Relaxed structures: Fd-3m ZrMo2(111) on P6/mmm ThIr5(0001)

1 cell of ZrMo2(111) on 1 of ThIr5(0001), with [1-10] along [11-20]; the film is strained by −1.6% and −1.6% in the plane and +1.1% along its normal. The learned potential PET-MAD placed the film on the substrate, for up to three pairs of terminations. DFT then relaxed up to 6 Å on each side of the interface, with the rest of the substrate held and the rest of the film rigid, and the same atoms of each slab alone.

The interface (15 Ir, 12 Mo, 3 Th and 6 Zr atoms), relaxed in r2SCAN+rVV10:
36
Lattice="5.281 0 0 -2.6405 4.5735 0 0 0 38.4" pbc="T T F"
Ir 2.704 1.905 7.285
Ir 0.062 2.667 7.285
Th -2.633 4.569 7.66
Ir -0.162 4.572 9.397
Ir -1.182 2.098 9.55
Ir 1.458 2.472 9.551
Ir 2.655 1.447 11.62
Ir 0.015 3.121 11.619
Th -2.618 4.563 11.902
Ir -1.27 2.236 13.802
Ir 1.368 2.328 13.817
Ir 2.612 0.001 13.901
Th -2.62 4.569 15.808
Ir 2.681 1.583 16.039
Ir 0.01 2.98 16.009
Ir -1.26 2.267 18.233
Ir 1.349 2.339 18.208
Ir -0.019 4.566 18.166
Zr -2.619 4.568 19.476
Mo 2.658 1.511 20.316
Zr 0.022 3.041 20.756
Mo 1.328 0.749 22.431
Mo 3.989 0.748 22.433
Mo 2.66 3.054 22.431
Zr 0.014 3.043 24.097
Mo -2.625 4.569 24.637
Zr 2.654 1.521 25.218
Mo 0.02 1.517 26.879
Mo -1.311 3.8 26.873
Mo 1.33 3.812 26.878
Zr 2.654 1.52 28.519
Mo 0.016 3.042 29.088
Zr -2.626 4.564 29.637
Mo 2.426 0.053 31.174
Mo 4.061 2.054 31.186
Mo 1.514 2.45 31.194

The strained slab of Fd-3m ZrMo2(111) alone (12 Mo and 6 Zr atoms), relaxed in r2SCAN+rVV10:
18
Lattice="5.281 0 0 -2.6405 4.5735 0 0 0 25.6" pbc="T T F"
Zr -2.621 4.558 7.063
Mo 2.653 1.513 7.559
Zr 0.014 3.04 8.124
Mo 1.34 0.746 9.725
Mo 3.989 0.745 9.728
Mo 2.664 3.039 9.726
Zr 0.024 3.034 11.378
Mo -2.621 4.563 11.926
Zr 2.661 1.513 12.495
Mo 0.028 1.509 14.157
Mo -1.304 3.792 14.151
Mo 1.338 3.804 14.155
Zr 2.662 1.512 15.797
Mo 0.024 3.034 16.366
Zr -2.618 4.556 16.915
Mo 2.434 0.045 18.452
Mo 4.068 2.046 18.464
Mo 1.522 2.442 18.471

The interface (15 Ir, 12 Mo, 3 Th and 6 Zr atoms), relaxed in r2SCAN+rVV10:
36
Lattice="5.281 0 0 -2.6405 4.5735 0 0 0 38.4" pbc="T T F"
Ir 2.704 1.905 7.059
Ir 0.062 2.667 7.059
Th -2.633 4.569 7.434
Ir -0.162 4.572 9.171
Ir -1.182 2.098 9.324
Ir 1.458 2.472 9.325
Ir 2.655 1.447 11.394
Ir 0.015 3.121 11.393
Th -2.618 4.563 11.676
Ir -1.272 2.256 13.591
Ir 1.365 2.315 13.59
Ir 2.636 0.002 13.68
Th -2.61 4.567 15.498
Ir 2.673 1.581 15.832
Ir 0.039 2.983 15.828
Ir 0.015 4.572 17.91
Ir -1.287 2.278 17.991
Ir 1.353 2.292 17.986
Zr -2.61 4.568 18.993
Mo 1.333 2.291 20.645
Mo 0.037 4.56 20.606
Mo -1.283 2.28 20.651
Zr -2.6 4.561 22.25
Mo 2.671 1.513 22.894
Zr 0.031 3.042 23.39
Mo 1.354 0.754 25.078
Mo 3.995 0.756 25.078
Mo 2.673 3.04 25.077
Zr 0.034 3.043 26.718
Mo -2.606 4.566 27.296
Zr 2.675 1.52 27.835
Mo 0.037 1.502 29.481
Mo -1.296 3.816 29.479
Mo 1.371 3.815 29.485
Zr 2.678 1.527 31.003
Mo 0.03 3.051 31.425

The strained slab of Fd-3m ZrMo2(111) alone (12 Mo and 6 Zr atoms), relaxed in r2SCAN+rVV10:
18
Lattice="5.281 0 0 -2.6405 4.5735 0 0 0 25.6" pbc="T T F"
Zr -2.619 4.572 6.681
Mo -1.274 2.295 8.111
Mo 1.323 2.294 8.098
Mo 0.024 4.543 8.112
Zr -2.609 4.563 9.763
Mo 2.677 1.51 10.347
Zr 0.029 3.039 10.867
Mo 1.348 0.753 12.546
Mo 3.989 0.755 12.545
Mo 2.667 3.039 12.544
Zr 0.028 3.042 14.186
Mo -2.612 4.565 14.763
Zr 2.669 1.519 15.302
Mo 0.031 1.501 16.948
Mo -1.302 3.814 16.946
Mo 1.365 3.813 16.952
Zr 2.672 1.526 18.471
Mo 0.024 3.05 18.892

The interface (15 Ir, 12 Mo, 3 Th and 6 Zr atoms), relaxed in r2SCAN+rVV10:
36
Lattice="5.281 0 0 -2.6405 4.5735 0 0 0 38.4" pbc="T T F"
Ir 2.704 1.905 7.089
Ir 0.062 2.667 7.088
Th -2.633 4.569 7.463
Ir -0.162 4.572 9.2
Ir -1.182 2.098 9.354
Ir 1.458 2.472 9.354
Ir 2.655 1.447 11.423
Ir 0.015 3.121 11.422
Th -2.618 4.563 11.705
Ir 1.353 2.278 13.531
Ir -1.289 2.287 13.64
Ir 0.052 4.572 13.741
Th 0.067 0.037 15.756
Ir 2.53 1.685 15.798
Ir 0.213 2.946 15.791
Ir 0.374 4.56 17.742
Ir -1.444 2.571 17.775
Ir 1.119 1.778 18.91
Mo 2.341 3.912 19.859
Mo 3.687 1.537 20.052
Mo -0.336 3.881 20.059
Zr 1.037 1.609 21.697
Mo -1.612 3.14 22.256
Zr 3.696 0.081 22.768
Mo 2.383 2.369 24.449
Mo 1.063 0.086 24.456
Mo -0.253 2.37 24.47
Zr 3.715 0.084 26.117
Mo 1.074 1.607 26.683
Zr -1.565 3.134 27.226
Mo -0.241 0.845 28.88
Mo 2.399 0.846 28.877
Mo 1.078 3.13 28.879
Zr -1.56 3.133 30.509
Mo 3.718 0.077 31.009
Zr 1.08 1.615 31.483

The strained slab of Fd-3m ZrMo2(111) alone (12 Mo and 6 Zr atoms), relaxed in r2SCAN+rVV10:
18
Lattice="5.281 0 0 -2.6405 4.5735 0 0 0 25.6" pbc="T T F"
Mo 3.519 1.575 7.085
Mo -0.296 3.868 7.082
Mo 2.291 4.059 7.069
Zr 0.955 1.64 8.608
Mo -1.682 3.158 9.237
Zr 3.593 0.114 9.748
Mo 0.958 0.12 11.43
Mo -0.356 2.4 11.432
Mo 2.274 2.399 11.431
Zr 3.603 0.116 13.1
Mo 0.963 1.639 13.666
Zr -1.676 3.166 14.21
Mo -0.353 0.877 15.864
Mo 2.287 0.878 15.861
Mo 0.966 3.162 15.862
Zr -1.671 3.165 17.492
Mo 3.606 0.109 17.992
Zr 0.968 1.646 18.467
